Relaxed surfaces of BaS4Se3 (P3)

Miller indices refer to the conventional cell with roughly a = 13.2 Å, c = 4.4 Å. A slab's termination, or an adsorbate's site, needn't be the most stable one. Unless it was free, the lattice is the bulk crystal's, which may come from another functional.

A (3-2-11) slab (12 Ba, 48 S and 36 Se atoms), relaxed in r2SCAN+rVV10 with the first 39 atoms held:
96
Lattice="13.914 0 0 3.4704 15.4846 0 0 0 27.9335" pbc="T T F"
Se 14.194 13.817 11.734
S 9.474 14.439 11.86
Ba 10.635 10.604 12.01
S 12.181 7.729 12.24
Ba 12.825 4.446 12.337
Se 14.238 11.513 12.319
S 0.437 1.749 12.38
S 2.005 3.062 12.589
S 5.394 4.643 12.677
Se 6.844 12.279 12.663
S 11.171 13.617 12.678
S 7.013 3.387 12.919
Se 3.748 14.129 13.018
S 9.817 5.62 13.098
Ba 7.117 7.517 13.241
Se 14.078 8.348 13.236
Se 3.704 11.822 13.565
S 15.155 6.457 13.795
S 7.85 10.692 13.865
Se 11.566 1.393 14.069
S 4.336 8.655 14.122
S 3.448 0.252 14.172
Se 8.457 4.36 14.339
Se 15.406 11.518 14.384
Se 9.329 1.152 14.819
S 4.609 1.774 14.945
Ba 9.24 13.423 15.095
S 10.787 10.548 15.324
Ba 11.431 7.265 15.422
Se 12.843 14.332 15.404
S 12.957 4.568 15.464
S 14.524 5.881 15.674
Se 5.45 15.098 15.748
S 6.306 0.951 15.763
S 3.999 7.462 15.761
S 5.618 6.205 16.004
Se 12.797 1.463 16.102
S 8.422 8.439 16.182
Ba 5.723 10.336 16.326
Se 7.087 4.984 7.348
S 8.186 3.136 7.403
Se 4.167 12.516 7.486
Se 15.749 12.492 7.842
S 9.907 9.993 7.887
Se 14.997 14.638 8.063
S 2.84 0.206 8.627
S 7.126 1.874 8.826
S 10.88 11.598 8.77
Se 15.642 9.3 9.119
S 13.523 4.885 9.225
Ba 12.474 7.907 9.16
Ba 13.907 1.33 9.272
Se 8.347 9.193 9.268
S 8.571 0.566 9.381
Se 5.289 12.386 9.511
S 12.659 10.924 9.555
S 11.184 2.876 10.117
Se 1.572 5.517 10.091
S 5.576 14.632 10.147
Ba 8.487 4.606 10.206
Se 5.163 9.443 10.49
S 2.581 3.623 10.688
S 9.405 7.803 10.651
Se 3.025 8.901 10.94
S 5.691 5.84 11.045
Se 16.42 14.06 10.994
Se 9.72 1.509 11.067
S 8.358 12.884 11.107
Se 12.66 11.124 16.396
Se 16.217 14.618 16.571
S 6.509 13.521 16.908
S 13.65 9.201 17.045
Se 9.926 4.083 17.25
Se 7.124 7.104 17.403
Se 14.017 14.309 17.445
S 2.082 2.762 17.498
S 2.996 11.335 17.55
Se 7.53 3.944 17.836
S 3.145 4.403 18.163
Ba 4.493 0.825 18.281
S 9.418 13.44 18.307
Se 7.967 1.687 18.396
Ba 9.942 10.287 18.504
S 11.238 7.429 18.585
S 12.874 8.641 18.866
S 4.873 3.845 19.061
Se 0.879 1.867 19.21
Ba 4.353 13.577 19.154
Se 11.424 13.734 19.21
S 6.704 11.178 19.266
Se 10.703 3.922 19.403
S 5.26 9.677 19.435
S 3.388 10.575 19.431
Se 9.447 2 20.189
S 11.891 11.99 20.334
S 2.217 0.575 20.4

A (3-2-11) slab (12 Ba, 48 S and 36 Se atoms), relaxed in r2SCAN+rVV10 with the first 39 atoms held:
96
Lattice="13.914 0 0 3.4704 15.4846 0 0 0 27.9335" pbc="T T F"
Se 14.194 13.817 11.734
S 9.474 14.439 11.86
Ba 10.635 10.604 12.01
S 12.181 7.729 12.24
Ba 12.825 4.446 12.337
Se 14.238 11.513 12.319
S 0.437 1.749 12.38
S 2.005 3.062 12.589
S 5.394 4.643 12.677
Se 6.844 12.279 12.663
S 11.171 13.617 12.678
S 7.013 3.387 12.919
Se 3.748 14.129 13.018
S 9.817 5.62 13.098
Ba 7.117 7.517 13.241
Se 14.078 8.348 13.236
Se 3.704 11.822 13.565
S 15.155 6.457 13.795
S 7.85 10.692 13.865
Se 11.566 1.393 14.069
S 4.336 8.655 14.122
S 3.448 0.252 14.172
Se 8.457 4.36 14.339
Se 15.406 11.518 14.384
Se 9.329 1.152 14.819
S 4.609 1.774 14.945
Ba 9.24 13.423 15.095
S 10.787 10.548 15.324
Ba 11.431 7.265 15.422
Se 12.843 14.332 15.404
S 12.957 4.568 15.464
S 14.524 5.881 15.674
Se 5.45 15.098 15.748
S 6.306 0.951 15.763
S 3.999 7.462 15.761
S 5.618 6.205 16.004
Se 12.797 1.463 16.102
S 8.422 8.439 16.182
Ba 5.723 10.336 16.326
Se 7.176 5.033 7.323
S 8.248 3.17 7.381
Se 4.168 12.522 7.486
S 9.908 9.984 7.884
Se 15.752 12.503 7.855
Se 14.997 14.651 8.051
S 2.813 0.207 8.584
S 7.151 1.911 8.776
S 10.882 11.589 8.764
Se 15.638 9.263 9.116
S 13.521 4.876 9.225
Ba 12.47 7.898 9.159
Ba 13.897 1.337 9.272
Se 8.345 9.189 9.265
S 8.569 0.584 9.353
Se 5.294 12.394 9.506
S 12.658 10.915 9.557
S 11.179 2.874 10.127
Se 1.572 5.509 10.085
S 5.582 14.646 10.128
Ba 8.491 4.614 10.215
Se 5.156 9.438 10.501
S 2.582 3.617 10.686
S 9.402 7.806 10.655
Se 3.022 8.877 10.94
S 5.691 5.839 11.044
Se 16.419 14.058 10.994
Se 9.705 1.508 11.061
S 8.356 12.885 11.106
Se 12.66 11.127 16.394
Se 16.215 14.618 16.577
S 6.514 13.524 16.909
S 13.658 9.201 17.031
Se 9.935 4.137 17.212
Se 7.12 7.109 17.403
Se 14.011 14.313 17.448
S 2.094 2.769 17.493
S 2.996 11.34 17.548
Se 7.551 3.958 17.829
S 3.148 4.407 18.187
Ba 4.508 0.825 18.285
S 9.428 13.432 18.313
Se 8.022 1.711 18.382
Ba 9.941 10.281 18.501
S 11.257 7.43 18.585
S 12.899 8.637 18.856
S 4.881 3.845 19.068
Se 0.877 1.878 19.194
Ba 4.359 13.574 19.155
Se 11.419 13.729 19.249
S 6.7 11.174 19.267
Se 10.747 3.991 19.353
S 5.253 9.675 19.435
S 3.383 10.575 19.429
Se 9.55 2.032 20.137
S 11.924 11.95 20.301
S 2.211 0.588 20.388

A (20-21) slab (9 Ba, 36 S and 27 Se atoms), relaxed in r2SCAN+rVV10 with the first 24 atoms held:
72
Lattice="13.1983 0 0 6.5991 14.4315 0 0 0 25.86" pbc="T T F"
S 14.431 2.92 11.389
S 17.006 8.968 11.447
S 10.521 10.037 11.451
Ba 2.752 5.767 11.933
Se 12.844 12.269 12.05
Se 11.187 13.973 12.099
Se 15.097 9.865 12.22
S 8.705 9.681 12.345
S 8.423 7.641 12.47
Se 14.843 13.47 12.487
S 13.828 8.164 12.908
Se 2.129 1.65 12.99
S 5.133 8.804 13.022
S 7.566 14.159 13.008
S 10.934 0.569 13.187
Se 4.994 3.214 13.468
Se 8.558 2.729 13.842
Ba 12.242 3.304 13.831
Se 6.966 4.487 13.849
S 4.941 6.931 13.846
S 11.335 6.473 14.212
S 19.158 14.382 14.284
Ba 11.403 9.769 14.41
Se 9.171 6.944 14.471
S 10.875 6.546 7.523
S 1.05 0.635 7.931
S 4.132 6.288 8.147
S 9.02 6.493 8.313
Se 12.83 9.388 8.293
Ba 2.779 3.068 8.631
Se 15.35 7.151 8.748
Se 14.697 10.602 8.662
S 8.54 4.546 8.842
Se 10.868 10.357 8.955
S 14.08 5.427 9.39
S 7.549 11.779 9.435
Se 8.543 13.784 9.504
S 17.417 12.283 9.62
S 5.296 6.039 9.844
Se 5.031 0.472 9.962
Ba 12.091 0.595 10.226
Se 7.009 1.739 10.339
Se 15.187 14.39 10.333
S 5.002 4.115 10.513
Ba 11.393 6.938 10.461
S 5.89 11.828 10.682
S 11.378 3.76 10.877
Se 9.214 4.265 10.955
S 10.561 12.768 14.959
S 14.372 5.783 15.15
S 17.134 11.722 15.164
Ba 16.098 8.585 15.374
Se 6.272 0.561 15.584
Se 4.645 2.295 15.633
Se 15.126 12.491 15.686
Se 8.289 1.755 15.99
S 8.827 12.519 16.041
S 8.43 10.487 16.171
S 13.846 10.765 16.322
Se 2.179 4.465 16.641
S 14.152 2.583 16.687
S 10.859 3.361 16.75
Se 6.636 6.906 16.726
S 18.248 11.507 16.916
Ba 11.876 6.118 17.217
S 5.165 9.535 17.357
Se 4.651 6.401 17.698
S 11.393 9.301 17.688
Ba 11.673 12.392 17.677
S 12.498 2.915 17.909
Se 8.368 5.947 17.854
Se 9.262 9.779 18.1

A (20-21) slab (9 Ba, 36 S and 27 Se atoms), relaxed in r2SCAN+rVV10 with the first 24 atoms held:
72
Lattice="13.1983 0 0 6.5991 14.4315 0 0 0 25.86" pbc="T T F"
S 14.431 2.92 11.389
S 17.006 8.968 11.447
S 10.521 10.037 11.451
Ba 2.752 5.767 11.933
Se 12.844 12.269 12.05
Se 11.187 13.973 12.099
Se 15.097 9.865 12.22
S 8.705 9.681 12.345
S 8.423 7.641 12.47
Se 14.843 13.47 12.487
S 13.828 8.164 12.908
Se 2.129 1.65 12.99
S 5.133 8.804 13.022
S 7.566 14.159 13.008
S 10.934 0.569 13.187
Se 4.994 3.214 13.468
Se 8.558 2.729 13.842
Ba 12.242 3.304 13.831
Se 6.966 4.487 13.849
S 4.941 6.931 13.846
S 11.335 6.473 14.212
S 19.158 14.382 14.284
Ba 11.403 9.769 14.41
Se 9.171 6.944 14.471
S 10.839 6.645 7.597
S 1.038 0.624 7.929
S 4.068 6.295 8.105
S 8.99 6.556 8.404
Se 12.687 9.371 8.467
Ba 2.76 3.067 8.628
Se 15.297 7.16 8.738
Se 14.475 10.712 8.797
S 8.526 4.589 8.859
Se 10.632 10.323 9.132
S 14.056 5.432 9.397
S 7.516 11.78 9.452
Se 8.524 13.783 9.51
S 17.388 12.28 9.618
S 5.262 6.05 9.78
Se 5.022 0.472 9.958
Ba 12.08 0.587 10.232
Se 6.996 1.745 10.332
Se 15.176 14.398 10.332
S 4.99 4.135 10.475
Ba 11.394 6.875 10.553
S 5.852 11.833 10.693
S 11.371 3.726 10.863
Se 9.206 4.23 10.957
S 10.564 12.76 14.958
S 14.387 5.796 15.143
S 17.12 11.757 15.196
Ba 16.172 8.582 15.464
Se 6.272 0.562 15.579
Se 4.641 2.295 15.627
Se 15.054 12.465 15.651
Se 8.293 1.751 15.985
S 8.825 12.532 16.042
S 8.383 10.507 16.136
S 13.82 10.714 16.305
Se 2.229 4.458 16.59
S 14.184 2.582 16.657
S 10.891 3.354 16.758
Se 6.744 7.027 16.801
S 18.21 11.61 16.947
Ba 11.876 6.123 17.228
S 5.103 9.659 17.492
Se 8.473 5.746 17.622
Se 4.749 6.317 17.632
S 11.332 9.303 17.654
Ba 11.692 12.383 17.671
S 12.548 2.922 17.9
Se 9.188 9.748 18.051

A (12-31) slab (12 Ba, 48 S and 36 Se atoms), relaxed in r2SCAN+rVV10 with the first 38 atoms held:
96
Lattice="13.914 0 0 -3.4704 15.4846 0 0 0 27.7762" pbc="T T F"
Se 5.69 3.893 11.716
S 5.069 14.975 11.829
S 9.162 12.917 11.874
Se 12.761 4.732 12.139
S 0.259 10.989 12.055
Se 9.279 8.27 12.385
S -1.619 10.452 12.694
Se 4.687 0.989 12.919
S 2.477 1.295 12.935
S -0.459 2.762 12.922
Ba 11.306 0.235 13.009
Se 7.542 3.218 13.036
Ba 2.305 4.558 13.129
S 0.977 7.693 13.105
S 2.864 8.528 13.127
Ba -1.765 13.526 13.064
S 1.559 14.263 13.129
S 4.25 7.011 13.185
S 5.936 12.041 13.18
Se 11.193 7.632 13.643
S 5.043 13.863 13.557
Se 8.115 12.199 13.707
Se 7.725 8.882 14.069
Se 10.465 5.498 14.381
Se 7.085 6.712 14.8
S 9.934 2.309 14.913
S 0.113 0.251 14.958
S 1.654 13.808 15.14
Se 0.242 7.551 15.224
Se 10.673 11.089 15.469
S -0.224 13.271 15.779
Se 6.082 3.808 16.004
S 3.872 4.114 16.019
S 0.935 5.581 16.007
Ba 3.1 0.86 16.149
Ba 12.701 3.054 16.093
Se 8.936 6.037 16.121
S 7.331 14.86 16.265
Se 3.858 3.198 8.414
Se 3.897 14.591 8.372
S 3.095 12.517 8.541
S 7.896 10.532 8.601
Se 4.126 0.894 8.744
Se 11.501 1.949 9.286
Se 7.879 5.476 9.324
S 11.202 7.707 9.444
S 0.402 6.454 9.68
S 4.62 9.796 9.84
Se -0.157 13.535 9.791
S -0.744 4.764 9.907
Ba 6.623 13.073 9.891
S -2.35 13.909 9.894
Se 6.127 0.297 9.988
Ba 0.792 1.675 9.994
Ba 10.717 10.728 10.025
S 0.12 11.325 10.017
S 8.641 15.444 10.021
S 2.809 4.11 10.086
S 3.681 11.58 10.321
S -0.938 7.914 10.374
Se 6.794 9.802 10.355
Se 9.752 4.899 10.605
Se 6.283 6.063 10.931
Se 9.16 2.708 11.319
Ba 3.698 7.444 16.194
S 2.326 10.554 16.202
S 6.354 1.574 16.324
S 5.629 9.929 16.271
S 4.208 11.419 16.272
S 9.997 1.244 16.672
Se -1.302 10.532 16.716
Se 9.534 14.952 16.778
Se 9.133 11.687 17.19
Se 11.84 8.393 17.487
Se 8.457 9.53 17.934
S 11.343 5.164 17.967
S 6.876 1.18 18.292
Se 1.52 10.373 18.282
S 1.79 3.526 18.41
Se 0.631 14.512 18.741
Se 7.241 6.455 18.905
Se -1.571 15.117 18.862
Ba 0.121 6.129 19.013
S 2.308 8.451 19.045
Ba 4.979 4.076 19.063
S 5.093 7.155 19.072
Se 10.334 8.911 19.218
Ba 5.087 10.292 19.24
S 5.6 13.925 19.347
S 5.227 0.912 19.492
S 12.514 2.478 19.612
S 7.125 12.675 19.643
S 11.353 4.18 19.775
S 3.821 13.143 19.772
Se 0.686 2.975 20.254
S 7.525 4.997 20.474

A (12-31) slab (12 Ba, 48 S and 36 Se atoms), relaxed in r2SCAN+rVV10 with the first 41 atoms held:
96
Lattice="13.914 0 0 -3.4704 15.4846 0 0 0 27.8254" pbc="T T F"
S 1.654 13.808 11.743
Se 0.242 7.551 11.827
Se 10.673 11.089 12.073
S -0.224 13.271 12.382
Se 6.082 3.808 12.607
S 3.872 4.114 12.622
S 0.935 5.581 12.61
Ba 12.701 3.054 12.697
Se 8.936 6.037 12.724
Ba 3.1 0.86 12.752
S 6.424 1.598 12.816
Ba 3.699 7.377 12.817
S 2.371 10.512 12.793
S 4.259 11.347 12.815
S 5.645 9.83 12.873
S 7.331 14.86 12.868
S 9.908 1.197 13.245
Se -1.327 10.451 13.331
Se 9.509 15.018 13.395
Se 9.119 11.701 13.757
Se 11.86 8.317 14.069
Se 8.48 9.531 14.488
S 1.508 3.07 14.646
S 11.329 5.128 14.601
S 6.519 1.143 14.827
Se 1.637 10.37 14.912
Se -1.846 13.907 15.157
S 4.641 0.605 15.466
Se 7.476 6.627 15.691
S 5.267 6.933 15.707
S 2.33 8.4 15.694
Ba 4.495 3.679 15.836
Ba 0.181 5.873 15.781
Se 10.331 8.856 15.809
S 7.818 4.417 15.901
Ba 5.094 10.195 15.901
S 3.766 13.331 15.877
S 5.653 14.166 15.899
S 12.196 2.194 15.953
S 7.039 12.649 15.958
S 11.303 4.016 16.329
Se 8.672 1.605 8.102
S 9.232 13.304 8.353
S 4.338 15.062 8.388
Se 5.452 3.103 8.523
Se 4.622 0.932 9.037
Se 12.77 4.761 9.024
Se 9.315 8.311 9.019
S -0.843 10.791 9.253
S 1.13 11.213 9.528
S 2.513 1.288 9.625
Ba 11.418 0.318 9.679
S -0.537 2.742 9.669
Se 7.465 2.895 9.709
S 1.057 7.69 9.727
S 6.003 12.42 9.657
S 1.547 13.217 9.651
Ba -1.819 13.591 9.728
Ba 2.03 4.46 9.774
S 4.245 6.711 9.802
S 3.015 8.353 9.758
Se 8.184 12.533 10.123
S 5.022 14.18 10.149
Se 11.182 7.682 10.287
Se 7.716 8.89 10.636
Se 10.577 5.497 10.994
Se 7.101 6.717 11.383
S 0.125 0.284 11.604
S 9.924 2.359 11.556
Se 0.082 13.323 16.416
Se 0.448 2.385 16.505
Se 10.529 14.509 16.881
Se -0.682 11.191 17.194
Se 9.853 12.352 17.625
S -1.16 7.921 17.724
S 8.05 3.968 17.906
S 3.184 6.197 17.993
Se 2.97 13.199 17.972
Se 3.074 1.443 18.275
Se 8.621 9.274 18.569
Ba 1.549 8.852 18.702
S 3.68 11.249 18.736
Ba 6.378 6.884 18.767
S 6.472 9.963 18.791
S 6.221 3.73 18.863
Se -2.19 11.731 18.917
Ba 6.455 13.098 18.914
S 10.471 1.237 19.038
Se 5.271 1.565 19.054
S 8.53 15.479 19.292
S 0.043 5.197 19.359
S -1.065 6.951 19.543
S 8.715 0.482 19.58
Se 1.487 2.043 19.768
Se 2.161 5.69 19.898
S 8.955 7.784 20.099

A (12-31) slab (12 Ba, 48 S and 36 Se atoms), relaxed in r2SCAN+rVV10 with the first 41 atoms held:
96
Lattice="13.914 0 0 -3.4704 15.4846 0 0 0 27.8254" pbc="T T F"
S 1.654 13.808 11.743
Se 0.242 7.551 11.827
Se 10.673 11.089 12.073
S -0.224 13.271 12.382
Se 6.082 3.808 12.607
S 3.872 4.114 12.622
S 0.935 5.581 12.61
Ba 12.701 3.054 12.697
Se 8.936 6.037 12.724
Ba 3.1 0.86 12.752
S 6.424 1.598 12.816
Ba 3.699 7.377 12.817
S 2.371 10.512 12.793
S 4.259 11.347 12.815
S 5.645 9.83 12.873
S 7.331 14.86 12.868
S 9.908 1.197 13.245
Se -1.327 10.451 13.331
Se 9.509 15.018 13.395
Se 9.119 11.701 13.757
Se 11.86 8.317 14.069
Se 8.48 9.531 14.488
S 1.508 3.07 14.646
S 11.329 5.128 14.601
S 6.519 1.143 14.827
Se 1.637 10.37 14.912
Se -1.846 13.907 15.157
S 4.641 0.605 15.466
Se 7.476 6.627 15.691
S 5.267 6.933 15.707
S 2.33 8.4 15.694
Ba 4.495 3.679 15.836
Ba 0.181 5.873 15.781
Se 10.331 8.856 15.809
S 7.818 4.417 15.901
Ba 5.094 10.195 15.901
S 3.766 13.331 15.877
S 5.653 14.166 15.899
S 12.196 2.194 15.953
S 7.039 12.649 15.958
S 11.303 4.016 16.329
Se 8.693 1.621 8.107
S 4.382 15.064 8.343
S 9.237 13.297 8.353
Se 5.46 3.098 8.496
Se 4.609 0.923 8.925
Se 12.773 4.753 9.026
Se 9.312 8.308 9.019
S -0.805 10.804 9.22
S 1.16 11.236 9.512
S 2.53 1.278 9.62
Ba 11.424 0.315 9.679
S -0.53 2.737 9.675
Se 7.456 2.875 9.718
S 1.059 7.69 9.728
S 6.006 12.422 9.658
S 1.55 13.25 9.651
Ba -1.82 13.591 9.73
Ba 2.035 4.456 9.77
S 4.248 6.71 9.801
S 3.017 8.352 9.758
Se 8.189 12.534 10.126
S 5.026 14.186 10.126
Se 11.182 7.683 10.286
Se 7.715 8.89 10.636
Se 10.578 5.499 10.991
Se 7.1 6.717 11.383
S 0.126 0.282 11.603
S 9.922 2.357 11.555
Se 0.086 13.319 16.41
Se 0.448 2.384 16.504
Se 10.534 14.515 16.88
Se -0.679 11.189 17.189
Se 9.859 12.36 17.631
S -1.162 7.921 17.723
S 8.052 3.968 17.905
S 3.184 6.194 17.993
Se 2.966 13.194 17.97
Se 3.085 1.455 18.268
Se 8.621 9.274 18.56
Ba 1.547 8.851 18.702
S 3.676 11.244 18.734
Ba 6.377 6.89 18.766
S 6.472 9.965 18.79
S 6.224 3.731 18.865
Se -2.181 11.739 18.915
Ba 6.442 13.113 18.917
S 10.457 1.24 19.038
Se 5.285 1.569 19.049
S 8.518 15.476 19.279
S 0.041 5.194 19.354
S -1.067 6.946 19.539
S 8.706 0.488 19.613
Se 1.501 2.041 19.77
Se 2.158 5.686 19.896
S 8.96 7.783 20.087

A (3-1-21) slab (12 Ba, 48 S and 36 Se atoms), relaxed in r2SCAN+rVV10 with the first 60 atoms held:
96
Lattice="13.914 0 0 -3.4704 15.4846 0 0 0 32.8818" pbc="T T F"
S -2.604 13.565 12.214
S 7.217 0.863 12.389
Se -0.324 6.954 12.855
Se 1.23 10.971 12.87
Se -1.492 9.01 13.046
S 6.886 13.897 13.225
Se 10.21 8.168 13.275
S 10.973 11.825 13.255
Se 7.07 7.228 13.65
S 5.65 0.954 13.716
S 0.641 1.254 14.069
S 5.601 5.602 14.144
S 1.548 14.516 14.121
S 2.743 7.123 14.983
Ba 4.674 9.547 15.007
Ba 8.743 0.579 15.072
Se -0.28 6.165 15.098
Ba 9.586 13.869 15.127
Se 13.111 2.58 15.166
S 4.522 12.853 15.248
S 2.261 0.9 15.298
Se 11.397 5.397 15.271
S 7.459 11.386 15.261
S 8.612 3.682 15.474
Se 10.166 7.415 15.524
S 4.44 6.235 15.729
Se 1.071 9.773 15.94
Se 2.625 13.79 15.954
Se -0.097 11.829 16.13
S 11.751 1.231 16.309
S -1.546 14.644 16.34
Se -2.309 10.987 16.359
Se 8.464 10.047 16.734
S 7.044 3.773 16.801
S 6.413 1.85 17.205
S 2.036 4.073 17.153
S 6.995 8.42 17.228
S 4.138 9.942 18.067
Ba 6.068 12.366 18.091
Ba 0.537 1.204 18.211
Ba 10.138 3.398 18.156
Se 1.114 8.984 18.183
S 9.387 0.187 18.333
Se 0.592 5.399 18.25
S 8.853 14.205 18.345
S 3.655 3.719 18.383
Se -1.123 8.215 18.355
S 10.006 6.501 18.558
Se 11.56 10.234 18.608
S 5.834 9.054 18.813
Se 7.49 1.124 19.038
Se 2.465 12.592 19.024
Se 1.297 14.648 19.215
S 3.319 1.979 19.424
S -0.768 4.05 19.394
Se -0.915 13.806 19.443
Se 9.859 12.866 19.818
S 8.439 6.592 19.885
S 7.808 4.669 20.289
S 8.39 11.239 20.313
S 7.972 11.5 7.999
S 3.124 11.282 8.694
S 9.572 10.876 9.12
Se 6.434 12.498 9.35
S 1.674 12.379 9.733
S 4.832 11.006 9.84
S 9.351 9.024 9.859
S 0.408 11.13 10.749
S 9.673 13.944 11.009
Ba 8.25 10.844 12.034
Se 8.197 15.258 12.052
Ba 3.808 13.113 12.164
S 6.057 8.67 12.314
S 3.161 10.071 12.442
Ba 11.494 6.259 20.99
S 5.477 12.669 21.153
Ba 1.74 3.6 21.271
Se 2.476 11.777 21.263
S 13.582 1.393 21.372
Ba 7.339 15.109 21.435
Se 0.236 11.112 21.492
S 10.94 3.258 21.573
Se -0.93 13.15 21.705
S 7.202 11.83 21.896
Se 3.769 15.384 22.02
Se 6.38 2.088 22.223
Se 8.983 4.123 22.179
Se 4.075 1.516 22.4
Se 1.249 0.847 22.895
S 8.867 14.406 24.206
S 9.73 0.903 24.265
Ba 12.552 1.879 24.314
Se 3.734 14.782 24.298
Se 1.46 14.133 24.46
Se 3.931 0.755 24.66
S 7.457 15.214 25.489

A (3-1-21) slab (18 Ba, 72 S and 54 Se atoms), relaxed in r2SCAN+rVV10 with the first 63 atoms held:
144
Lattice="13.914 0 0 -3.4704 15.4846 0 0 0 39.0507" pbc="T T F"
S 2.261 0.9 15.298
S 8.612 3.682 15.474
Se 10.166 7.415 15.524
S 4.44 6.235 15.729
Se 1.071 9.773 15.94
Se 2.625 13.79 15.954
Se -0.097 11.829 16.13
S 11.751 1.231 16.309
S -1.546 14.644 16.34
Se -2.309 10.987 16.359
Se 8.464 10.047 16.734
S 7.044 3.773 16.801
S 6.413 1.85 17.205
S 2.036 4.073 17.153
S 6.995 8.42 17.228
S 4.138 9.942 18.067
Ba 6.068 12.366 18.091
Ba 0.537 1.204 18.211
Ba 10.138 3.398 18.156
Se 1.114 8.984 18.183
S 9.387 0.187 18.333
Se 0.592 5.399 18.25
S 8.853 14.205 18.345
S 3.655 3.719 18.383
Se -1.123 8.215 18.355
S 10.006 6.501 18.558
Se 11.56 10.234 18.608
S 5.834 9.054 18.813
Se 7.49 1.124 19.038
Se 2.465 12.592 19.024
Se 1.297 14.648 19.215
S 3.319 1.979 19.424
S -0.768 4.05 19.394
Se -0.915 13.806 19.443
Se 9.859 12.866 19.818
S 8.439 6.592 19.885
S 3.431 6.892 20.238
S 7.808 4.669 20.289
S 8.39 11.239 20.313
Ba 11.532 6.217 21.24
S 5.532 12.761 21.152
Ba 7.463 15.185 21.176
Ba 1.932 4.023 21.296
Se 1.986 8.218 21.335
Se 2.509 11.803 21.267
S -0.196 1.54 21.429
S 10.782 3.006 21.417
Se 0.272 11.034 21.44
S 5.05 6.538 21.467
S 11.401 9.32 21.643
Se -0.959 13.053 21.692
S 7.229 11.873 21.897
Se 8.885 3.943 22.123
Se 3.86 15.411 22.109
Se 6.162 1.982 22.299
Se 3.95 1.14 22.528
S 4.713 4.798 22.508
S 0.627 6.869 22.478
Se 0.81 0.2 22.903
S 9.834 9.411 22.969
S 4.825 9.71 23.322
S 9.203 7.488 23.374
S 9.785 14.058 23.397
S 8.073 11.507 8.113
S 3.316 11.451 8.425
S 9.632 10.757 9.213
S 1.926 12.652 9.397
Se 6.516 12.405 9.508
S 4.845 10.92 9.705
S 9.278 8.913 9.919
S 0.481 11.46 10.253
S 9.669 13.879 11.034
Se 8.161 15.191 12.04
Ba 8.365 10.817 12.12
Ba 3.895 12.973 12.157
S 7.434 0.669 12.27
S 5.845 8.957 12.257
S -2.594 13.586 12.257
Se 0.946 11.346 12.443
S 2.773 10.146 12.465
Se -0.326 6.851 12.809
Se -1.496 8.866 12.957
Se 10.197 8.047 13.227
S 11.105 11.828 13.298
S 6.912 13.837 13.281
S 5.859 0.935 13.549
Se 6.905 7.581 13.63
S 5.562 5.829 14.037
S 0.638 1.298 14.091
S 1.627 14.57 14.072
Se -0.261 6.111 15.04
Ba 4.488 9.441 14.982
Ba 8.726 0.541 15.067
Ba 9.585 13.848 15.083
Se 13.119 2.614 15.207
S 2.635 7.03 15.217
Se 11.369 5.379 15.319
S 7.457 11.412 15.306
S 4.536 12.832 15.331
S 10.384 0.118 24.236
Ba 12.338 2.538 24.209
Ba 3.261 6.809 24.3
Ba -0.995 9.01 24.285
Se 3.976 14.652 24.349
Se 3.496 11.168 24.356
Se 1.709 13.892 24.492
S 1.182 4.316 24.587
S 12.23 5.855 24.616
S 6.453 9.383 24.56
S -1.269 12.13 24.724
Se 3.963 0.428 24.788
S 8.594 14.674 24.977
Se 8.684 2.709 25.245
Se 10.315 6.824 25.221
Se 7.569 4.783 25.383
S 6.14 7.567 25.481
Se 5.308 4.059 25.607
S 2.076 9.925 25.566
Se 2.152 3.004 26.099
S -2.598 12.389 26.272
S 0.72 1.29 26.474
S 10.865 10.528 27.086
Ba 0.453 12.112 27.097
S 11.724 2.756 27.273
Ba 4.62 9.312 27.302
Se 8.671 1.939 27.496
S 2.543 7.066 27.463
Ba -0.185 5.106 27.631
Se 6.407 1.349 27.718
Se 5.301 3.43 27.884
S 13.389 1.817 28.032
S 0.107 9.142 28.081
Se 10.203 5.581 28.252
Se 7.114 7.332 28.538
Se 9.463 7.804 28.508
Se 4.231 6.59 28.899
Se -1.7 10.191 28.85
S 1.638 4.394 30.151
Se 10.073 4.882 30.502
S -1.134 6.123 30.527
Ba 1.612 7.377 30.467
Se 7.744 4.401 30.579
Se 6.853 6.557 30.772
S 0.252 4.984 31.572

A (0001) slab (9 Ba, 36 S and 27 Se atoms), relaxed in r2SCAN+rVV10 with the first 24 atoms held:
72
Lattice="13.1983 0 0 -6.5991 11.43 0 0 0 27.6824" pbc="T T F"
Se -0.354 5.563 12.305
Se 1.959 8.342 12.305
Se -1.605 8.955 12.305
Ba 2.752 0.484 12.648
Ba 11.403 2.141 12.648
Ba 5.642 8.805 12.648
Se 1.645 6.247 13.384
Se -2.012 6.882 13.384
Se 0.367 9.731 13.384
S 8.423 1.64 14.217
S 3.808 3.316 14.217
S 7.566 6.474 14.217
S 4.941 0.238 14.874
S 0.63 1.787 14.884
S 10.521 4.16 14.874
S 4.335 7.032 14.874
S -5.366 9.991 14.884
S 4.736 11.082 14.884
S 5.133 2.225 15.365
S 8.705 3.333 15.365
Se 1.899 3.554 15.377
S 5.96 5.873 15.365
Se -4.47 8.009 15.377
Se 2.572 11.297 15.377
Se -0.488 5.364 6.092
Se 2.198 8.326 6.092
Se -1.71 9.17 6.092
Se 1.566 5.761 7.033
Se -2.393 7.193 7.033
Se 0.827 9.906 7.033
S 3.329 1.853 8.786
S 9.929 1.956 8.786
S 6.54 7.621 8.786
Ba -0.679 4.351 9.104
Ba 3.17 8.666 9.104
Ba -2.491 9.843 9.104
S 5.29 1.616 9.205
S 9.154 3.773 9.205
S 5.354 6.041 9.205
Se 9.267 0.421 10.446
Se 2.33 3.194 10.446
Se 8.2 7.815 10.446
S 0.572 1.869 10.603
S -5.266 10 10.603
S 4.694 10.991 10.603
S 5.533 0.49 10.908
S 10.007 4.547 10.908
S 4.257 6.393 10.908
Se -0.311 5.549 16.754
Se 1.949 8.386 16.754
Se -1.638 8.925 16.754
Ba 2.804 0.379 17.242
Ba 11.468 2.239 17.242
Ba 5.525 8.813 17.242
Se 1.698 6.258 17.829
Se -2.029 6.831 17.829
Se 0.331 9.771 17.829
S 8.402 1.707 18.378
S 3.876 3.3 18.378
S 7.519 6.423 18.378
S 0.741 1.837 19.158
S -5.379 9.87 19.158
S 4.638 11.154 19.158
S 5.018 0.343 19.5
Se 1.958 3.589 19.514
S 10.392 4.174 19.5
S 4.387 6.913 19.5
Se -4.47 7.94 19.514
Se 2.513 11.331 19.514
S 5.137 2.323 19.71
S 8.618 3.287 19.71
S 6.042 5.82 19.71
